Relaxed structures: CaNi on amorphous ZrO2

The learned potential PET-MAD made the oxide and the electrode by melting and quenching. DFT then relaxed the atoms toward forces of 0.1 eV/Å.

A periodic stack of oxide and electrode (Ca23Ni22O84Zr42), relaxed in r2SCAN:
171
Lattice="10.5 0 0 0 10.5 0 0 0 24.9781" pbc="T T T"
Zr 6.7 8.474 0.012
Zr 4.271 0.1 0.11
O 0.188 8.402 0.089
Zr 7.921 2.002 0.277
O 7.049 0.136 0.784
O 1.997 2.612 0.934
Zr 3.74 3.663 0.957
O 6.089 6.712 1.105
O 7.651 4.04 1.153
O 4.979 9.044 1.215
O 2.481 0.003 1.271
O 9.962 2.548 1.33
O 10.442 5.004 1.272
Zr 9.836 6.923 1.296
O 4.812 1.797 1.384
O 2.7 7.571 1.561
O 8.272 8.398 1.568
O 0.121 10.498 1.915
O 3.964 5.147 2.239
Zr 8.522 10.286 2.22
Zr 4.491 7.239 2.321
Zr 1.168 1.83 2.624
O 7.852 1.841 2.571
Zr 1.887 9.03 2.613
Zr 8.985 3.923 2.679
O 8.824 6.039 2.959
O 0.262 7.849 2.972
Zr 5.857 1.394 3.218
O 2.816 2.93 3.457
O 6.852 10.061 3.539
O 0.04 3.008 3.847
O 5.805 3.341 3.823
O 3.458 8.59 3.831
O 1.584 0.314 4.063
O 5.248 6.442 4.176
Zr 3.976 4.457 4.289
Zr 9.222 7.447 4.322
O 9.274 9.651 4.303
O 4.313 0.696 4.462
O 8.405 4.102 4.707
O 2.767 5.534 5.336
O 6.899 1.425 5.393
Zr 2.923 1.894 5.374
Zr 7.437 10.021 5.515
O 7.676 7.789 5.61
Zr 0.305 10.302 5.637
Zr 6.686 3.425 5.724
Zr 3.732 9.494 5.714
Zr 10.056 3.471 5.895
O 10.329 7.135 5.852
Zr 5.765 6.986 5.975
O 4.518 3.074 6.147
O 5.697 9.21 6.148
O 0.709 1.715 6.216
O 1.663 9.007 6.292
Zr 1.742 6.749 6.618
O 6.426 5.27 6.726
O 0.748 4.674 6.793
O 3.896 7.565 6.767
O 9.097 10.175 6.875
O 3.363 0.496 7.055
O 8.472 3.12 7.127
Ca 9.151 7.888 7.811
Ca 4.662 1.849 8.314
Ca 9.055 1.421 8.558
Ca 7.474 4.703 8.664
Ca 1.885 10.17 8.757
Ca 1.629 4.267 8.961
Ni 1.254 7.026 9.07
Ca 4.36 7.478 9.159
Ni 9.765 5.898 9.89
Ni 7.697 6.962 10.078
Ni 0.901 1.996 10.405
Ni 3.186 1.831 10.661
Ni 4.458 3.809 10.736
Ni 10.122 8.127 10.695
Ni 2.158 8.238 10.82
Ni 3.745 10.082 10.827
Ni 9.902 3.686 10.859
Ca 7.086 9.56 10.895
Ni 5.827 5.807 10.952
Ni 3.394 5.855 11.078
Ni 1.069 6.164 11.305
Ni 9.388 1.227 11.365
Ca 7.12 2.987 11.457
Ca 1.373 0.129 12.428
Ca 2.096 3.836 12.429
Ca 8.835 6.221 12.515
Ni 9.402 9.442 12.614
Ni 0.829 7.932 12.82
Ca 3.831 7.995 12.837
Ca 4.867 1.202 13.14
Ni 7.902 0.737 13.188
Ca 5.288 4.948 13.574
Ca 9.574 2.769 13.767
Ni 6.944 2.778 14.471
Ni 9.769 7.927 14.562
Ca 7.178 8.842 14.567
Ni 1.239 9.229 14.807
Ni 9.595 10.303 14.813
Ca 1.652 6.46 15.295
Ni 7.729 0.921 15.583
Ca 8.152 5.488 16.084
Ca 3.91 9.699 16.416
Ca 0.743 1.36 16.602
Ca 5.147 2.624 16.641
Ca 10.108 8.483 17.301
O 1.448 6.903 17.608
Zr 7.381 0.246 17.82
O 0.255 3.188 17.898
O 5.367 0.583 18.018
O 9.131 6.16 18.052
O 7.835 8.798 18.265
Zr 0.394 5.152 18.372
O 3.522 9.194 18.535
O 7.959 2.076 18.702
O 5.239 3.551 18.67
O 0.051 0.455 18.753
Zr 2.939 7.288 19.025
O 2.154 5.249 19.376
Zr 9.846 2.323 19.507
Zr 8.306 7.3 19.66
O 10.043 8.294 19.684
Zr 4.256 0.294 19.757
Zr 3.721 4.149 19.948
O 4.495 6.209 19.851
Zr 6.737 3.214 19.98
O 3.281 2.09 20.076
O 10.143 4.371 20.129
O 7.374 5.272 20.234
O 1.989 8.154 20.514
Zr 0.433 9.878 20.477
O 5.917 1.334 20.87
O 6.84 7.923 20.953
O 0.391 1.58 21.138
O 2.443 10.483 21.131
O 8.604 10.468 21.103
O 8.49 2.768 21.177
O 4.772 9.428 21.162
O 5.254 4.044 21.357
Zr 5.889 6.223 21.645
O 9.183 6.681 21.653
O 2.597 3.883 21.802
Zr 6.721 9.929 21.948
Zr 9.107 4.629 21.961
Zr 2.393 1.854 22.097
Zr 3.051 8.675 22.234
O 3.89 6.755 22.363
Zr 9.355 1.195 22.636
O 0.119 9.76 22.614
O 7.168 4.696 22.78
Zr 2.263 5.594 22.939
O 1.416 7.413 22.937
Zr 5.814 2.746 22.99
O 0.314 4.905 23.083
O 7.254 1.25 23.199
Zr 9.759 7.867 23.187
O 4.063 1.737 23.431
O 8.012 8.957 23.358
O 6.211 6.944 23.545
O 1.027 1.751 23.626
O 9.185 3.108 23.727
O 5.47 9.654 23.689
O 2.706 9.885 23.833
O 5.084 4.155 24.492
O 9.423 0.557 24.598
O 8.732 6.55 24.564
O 2.391 4.722 24.69
Zr 6.843 5.279 24.744
Zr 0.473 3.609 24.811
Zr 0.821 10.353 24.796

A periodic stack of oxide and electrode (Ca23Ni22O84Zr42), relaxed in r2SCAN:
171
Lattice="10.5 0 0 0 10.5 0 0 0 23.7469" pbc="T T T"
O 3.724 3.026 -0.001
Zr 8.195 9.333 0.079
O 4.573 10.088 0.055
Zr 3.804 8.249 0.207
O 0.473 0.661 0.309
Zr 7.625 2.61 0.283
Zr 1.38 5.593 0.267
Zr 1.827 2.175 0.613
O 5.813 1.653 0.784
O 8.321 0.715 0.91
O 4.877 6.633 0.865
O 6.3 4.232 1.022
O 6.575 8.943 1.238
O 2.303 7.187 1.313
O 1.736 4.093 1.546
O 10.4 6.275 1.533
O 7.833 6.651 1.554
Zr 4.699 3.339 1.795
O 9.282 9.026 1.93
Zr 5.247 0.026 2.021
O 3.477 1.303 2.017
Zr 9.918 0.558 2.21
O 8.532 2.914 2.172
Zr 8.856 4.985 2.203
O 4.017 8.892 2.351
O 0.98 1.837 2.604
Zr 0.486 7.757 2.794
O 3.831 4.838 2.893
Zr 3.973 6.883 2.998
Zr 7.502 8.167 3
O 1.038 9.726 3.066
O 5.777 2.483 3.341
O 6.007 6.781 3.316
O 10.347 4.548 3.546
O 6.622 10.061 3.458
Zr 1.823 4.377 3.688
Zr 2.325 0.712 3.779
O 1.922 6.654 3.826
O 7.723 4.747 4.039
O 9.328 7.49 4.033
O 9.128 0.979 4.058
Zr 7.796 2.607 4.196
O 2.902 2.706 4.252
O 4.181 0.341 4.771
O 4.248 6.708 5.087
Zr 4.695 2.483 5.243
Zr 6.296 5.998 5.2
O 6.995 8.139 5.164
Zr 6.251 10.054 5.516
O 6.577 1.567 5.62
O 1.408 0.718 5.677
O 1.613 4.747 5.674
Ca 9.759 5.04 5.676
O 9.019 2.856 5.83
O 5.542 4.231 5.8
Zr 9.867 0.977 6.17
Zr 2.433 6.696 6.183
Zr 8.944 8.071 6.186
O 8.274 10.066 6.347
O 0.298 7.268 6.376
O 7.957 6.256 6.532
O 2.751 8.59 6.89
O 3.846 2.227 7.04
Zr 3.093 0.106 7.103
O 5.232 9.943 7.233
Ca 1.731 3.557 7.586
Ni 9.23 2.797 7.786
Ca 5.137 4.085 8.087
Ca 1.025 8.169 8.46
Ca 6.938 0.623 8.559
Ni 2.861 5.885 8.64
Ca 4.519 8.187 8.668
Ca 8.158 5.889 8.798
Ni 3.516 1.818 8.96
Ni 7.685 3.132 9.518
Ni 9.883 3.855 9.726
Ni 2.697 10.26 9.745
Ca 0.494 1.389 9.832
Ni 0.987 5.397 9.955
Ni 2.924 4.003 10.155
Ni 5.402 2.547 10.263
Ni 4.511 5.734 10.29
Ni 6.464 4.64 10.732
Ni 2.965 1.788 11.125
Ca 9.56 8.949 11.098
Ca 2.368 7.246 11.691
Ca 4.874 0.116 11.866
Ca 8.075 2.044 11.936
Ni 1.889 10.301 11.968
Ca 8.986 5.5 12.104
Ca 6.085 7.124 12.219
Ca 4.498 3.741 12.513
Ni 7.308 9.579 12.473
Ca 1.166 3.735 12.552
Ni 2.777 1.597 13.425
Ni 0.531 0.937 13.512
Ni 8.871 7.969 13.484
Ni 0.516 9.033 13.452
Ni 0.478 6.723 13.711
Ni 9.047 10.313 13.675
Ni 6.867 0.939 13.955
Ni 4.723 1.398 14.637
Ca 2.728 9.846 14.902
Ca 6.588 4.084 15.012
Ca 6.865 9.036 15.276
Ca 9.222 1.54 15.762
Ca 2.68 6.506 15.759
Ca 9.603 6.982 16.005
Ca 2.506 2.841 16.112
O 4.872 3.566 16.468
O 7.54 2.928 16.696
O 7.432 0.195 16.814
Zr 5.814 1.551 16.818
O 4.67 6.572 17.157
O 7.956 8.044 17.286
O 2.469 4.796 17.372
O 10.445 3.191 17.711
O 0.845 7.073 17.665
O 9.142 5.463 17.822
Zr 4.544 8.491 17.893
O 4.789 0.036 18.002
Zr 4.516 4.777 17.995
O 0.014 10.217 17.981
O 2.408 2.054 18.343
Zr 8.415 3.563 18.329
Zr 8.439 9.86 18.325
Zr 0.745 5.087 18.411
Zr 1.382 8.787 18.6
O 5.341 2.524 18.848
O 6.6 4.928 18.801
O 8.871 1.524 18.857
Zr 7.746 6.718 18.898
Zr 0.55 1.551 19.143
O 6.064 7.859 19.432
O 3.293 8.116 19.408
Zr 3.844 1.123 19.467
O 8.799 8.296 19.756
O 7.143 10.37 19.783
O 1.966 0.131 20.001
O 4.119 4.879 20.039
O 1.694 5.697 20.101
O 0.556 3.427 20.288
O 7.997 3.336 20.384
O 8.899 5.775 20.489
Zr 5.841 3.807 20.645
O 0.868 8.22 20.608
O 10.098 0.624 20.901
Zr 8.129 1.291 20.936
O 4.735 0.012 21.046
O 3.901 2.598 21.055
Zr 2.729 7.282 21.122
Zr 2.424 4.077 21.238
Zr 6.124 8.993 21.151
Zr 9.592 7.488 21.459
Zr 9.594 4.201 21.838
O 6.367 2.29 22.035
O 6.251 5.14 22
O 4.661 7.821 22.056
Zr 1.032 10.239 22.128
O 7.314 10.326 22.286
O 2.824 5.688 22.492
O 0.038 5.994 22.487
O 7.566 7.694 22.484
O 8.994 2.361 22.554
O 2.502 1.028 22.694
Zr 4.596 1.344 22.736
O 2.253 8.611 22.669
O 9.955 8.98 22.817
O 1.062 3.646 22.862
O 8.56 4.575 23.731
Zr 6.588 6.078 23.706

A periodic stack of oxide and electrode (Ca23Ni22O84Zr42), relaxed in r2SCAN:
171
Lattice="10.5 0 0 0 10.5 0 0 0 25.0285" pbc="T T T"
Zr 3.378 7.595 0.221
Zr 6.755 5.942 0.509
O 4.691 9.192 0.481
Zr 8.637 9.383 0.466
O 2.462 0.679 0.622
Zr 9.686 4.246 0.629
O 8.482 2.447 0.69
O 0.97 2.947 0.687
Zr 6.354 2.47 1.039
O 4.808 6.52 1.114
O 1.825 8.562 1.121
O 10.358 0.235 1.244
O 7.089 7.985 1.225
O 0.638 5.29 1.546
O 9.623 7.998 1.532
O 5.191 0.913 1.658
O 5.921 4.329 1.656
O 8.337 5.375 1.827
O 3.109 4.166 1.873
O 7.73 10.398 1.949
Zr 5.788 9.541 2.232
Zr 0.812 7.098 2.318
Zr 1.81 10.317 2.341
Zr 9.15 1.424 2.608
Zr 1.464 3.303 2.804
O 9.808 3.341 2.756
Zr 4.393 5.47 2.845
O 2.839 6.896 2.906
Zr 8.065 7.289 3.026
O 7.222 2.308 3.091
O 2.906 1.779 3.33
O 3.613 9.628 3.344
O 0.591 1.165 3.504
Zr 7.272 4.403 3.479
O 6.054 8.098 3.667
O 10.047 6.678 3.814
O 1.101 8.812 3.854
O 5.277 4.038 4.058
O 5.924 0.185 4.24
O 1.615 4.536 4.317
O 8.499 8.673 4.635
Zr 3.878 0.79 4.686
O 8.893 1.091 4.71
O 7.7 6.013 4.652
Zr 3.191 7.921 4.733
O 4.21 6.142 5.008
Zr 7.032 1.682 5.222
Zr 10.337 7.952 5.371
Zr 6.591 8.962 5.47
Zr 0.307 0.914 5.571
O 7.342 3.677 5.666
O 2.302 0.378 5.872
O 4.955 2.084 5.971
Zr 4.713 4.289 5.993
O 4.535 8.899 6.011
O 1.787 7.582 6.128
Zr 0.91 4.609 6.168
O 0.286 2.751 6.31
Zr 7.734 5.643 6.635
O 9.918 6.119 6.564
O 10.31 9.712 6.599
O 7.032 0.151 6.673
O 2.877 4.202 6.731
O 7.142 7.633 6.95
O 5.841 5.227 7.403
Ca 1.769 9.261 7.908
Ca 4.945 7.322 8.046
Ca 5.229 0.795 8.111
Ca 8.249 9.324 8.37
Ca 2.619 3.431 8.809
Ca 10.242 6.124 9.143
Ca 6.404 4.647 9.683
Ni 4.111 8.614 10.282
Ni 2.658 6.396 10.387
Ni 6.473 8.036 10.433
Ni 5.167 2.327 10.516
Ni 1.741 8.534 10.544
Ni 9.897 8.656 10.548
Ni 5.874 10.319 10.489
Ni 3.959 4.407 10.801
Ca 8.309 1.668 10.886
Ni 4.88 6.516 11.127
Ni 7.961 9.59 11.439
Ca 3.154 0.628 11.496
Ni 0.565 6.808 11.54
Ca 1.332 3.957 11.887
Ni 5.994 1.235 12.443
Ca 8.335 6.83 12.515
Ca 5.598 8.993 12.955
Ca 0.142 9.816 13.077
Ca 2.668 7.163 13.201
Ca 4.772 3.815 13.28
Ni 7.916 0.231 13.531
Ni 0.254 5.747 13.614
Ni 2.275 1.969 14.077
Ni 4.4 1.198 14.222
Ni 2.823 10.082 14.324
Ca 9.062 3.145 14.426
Ni 1.591 4.146 14.586
Ni 8.404 8.802 14.628
Ni 6.557 1.548 14.756
Ni 10.143 7.383 15.016
Ni 10.301 5.114 15.866
Ca 5.01 9.702 16.115
Ca 8.408 0.227 16.577
Ca 1.222 9.335 16.605
Ca 1.705 2.547 16.812
Ca 2.111 5.998 16.787
Ca 5.391 2.967 16.873
Ca 8.668 7.317 17.358
O 2.082 7.778 18.215
O 10.138 9.316 18.227
O 3.523 2.486 18.344
O 7.987 5.306 18.318
O 4.087 5.776 18.284
O 4.435 9.404 18.321
O 1.567 4.412 18.448
Zr 9.876 4.555 18.614
O 6.102 7.475 18.886
O 7.925 0.293 18.994
O 8.918 2.639 19.06
O 10.127 6.567 19.105
Zr 3.464 0.584 19.163
O 5.881 3.623 19.154
Zr 10.055 0.823 19.269
Zr 3.811 7.603 19.281
Zr 3.373 4.219 19.369
Zr 6.339 9.497 19.424
Zr 6.447 5.608 19.507
O 5.487 0.875 19.738
Zr 0.551 8.197 19.721
Zr 7.136 2.099 19.993
O 2.187 9.756 19.955
O 0.886 1.94 20.301
O 10.242 9.9 20.723
O 9.83 4.376 20.881
O 4.656 5.65 20.878
O 2.297 7.405 20.914
O 4.721 8.678 20.862
O 2.443 4.256 21.116
O 7.212 8.881 21.2
O 7.398 5.715 21.341
O 8.117 0.986 21.642
O 6.776 3.067 21.811
Zr 0.798 3.251 21.792
O 9.858 7.701 21.832
Zr 2.883 9.478 21.892
Zr 8.885 9.575 22.15
Zr 9.374 5.85 22.257
Zr 2.711 5.946 22.401
Zr 5.898 4.783 22.587
Zr 5.809 8.465 22.713
O 0.819 5.303 22.751
O 4.638 10.186 22.965
O 4.018 4.542 23.211
O 3.625 7.807 23.19
O 1.648 10.332 23.182
Zr 7.891 2.128 23.351
O 2.003 2.553 23.414
O 9.895 2.744 23.413
O 6.047 6.597 23.621
O 7.599 8.853 23.732
O 9.403 0.142 23.884
O 8.884 5.58 24.24
O 6.815 3.922 24.262
O 6.524 1.111 24.407
Zr 0.72 1.158 24.418
O 2.5 5.904 24.588
Zr 4.347 0.63 24.74
Zr 2.847 3.825 24.842
O 4.45 2.645 24.984
